Relaxed structures: Pnnm OsSb2(110) on P63/mmc MoTe2(0001)

2 cells of OsSb2(110) on 5 of MoTe2(0001), with [001] along [1-100]; the film is strained by −1.1% and −4.8% in the plane and +1.4% along its normal. The learned potential PET-MAD placed the film on the substrate, for up to three pairs of terminations. DFT then relaxed up to 6 Å on each side of the interface, with the rest of the substrate held and the rest of the film rigid, and the same atoms of each slab alone.

The strained slab of Pnnm OsSb2(110) alone (20 Os and 40 Sb atoms), relaxed in r2SCAN+rVV10:
60
Lattice="0 6.1415 0 -8.8645 -3.0708 0 0 0 34.56" pbc="T T F"
Sb -0.98 0.445 6.544
Sb -0.985 3.515 6.547
Sb -5.755 -1.087 7.408
Sb -5.755 1.984 7.408
Os -8.286 -1.083 8.202
Os -8.286 1.988 8.202
Os -3.765 0.453 8.267
Os -3.764 3.523 8.267
Sb -1.867 1.987 9.161
Sb -1.867 5.059 9.161
Sb -7.683 -2.619 10.295
Sb -7.684 0.452 10.295
Sb -4.847 0.452 10.66
Sb -4.847 3.523 10.66
Sb -1.79 1.997 11.947
Sb -1.79 5.068 11.947
Os -8.693 -2.62 12.769
Os -4.261 -1.085 12.772
Os -8.693 0.451 12.769
Os -4.261 1.986 12.772
Sb -6.734 -1.1 13.595
Sb -6.734 1.97 13.595
Sb -3.716 0.453 14.865
Sb -3.716 3.524 14.865
Sb -0.899 0.444 15.191
Sb -0.899 3.515 15.191
Sb -6.748 -1.073 16.46
Sb -6.748 1.997 16.46
Os -4.787 0.451 17.283
Os -0.354 1.986 17.286
Os -4.787 3.522 17.283
Os -0.354 5.056 17.286
Sb -2.828 1.97 18.109
Sb -2.828 5.041 18.109
Sb -8.674 -2.618 19.379
Sb -8.674 0.453 19.379
Sb -5.857 0.444 19.705
Sb -5.857 3.515 19.705
Sb -2.842 1.997 20.974
Sb -2.842 5.068 20.974
Os -5.312 -1.085 21.799
Os -0.88 0.451 21.797
Os -5.312 1.986 21.799
Os -0.88 3.522 21.797
Sb -7.786 -1.1 22.623
Sb -7.786 1.97 22.623
Sb -4.716 0.449 23.915
Sb -4.716 3.519 23.915
Sb -1.889 0.445 24.307
Sb -1.889 3.516 24.307
Sb -7.697 -1.089 25.402
Sb -7.697 1.982 25.402
Os -5.801 0.446 26.3
Os -5.801 3.517 26.3
Os -1.272 1.982 26.389
Os -1.272 5.053 26.389
Sb -3.818 -1.095 27.156
Sb -3.818 1.976 27.156
Sb -8.557 -2.623 28.031
Sb -8.557 0.448 28.031
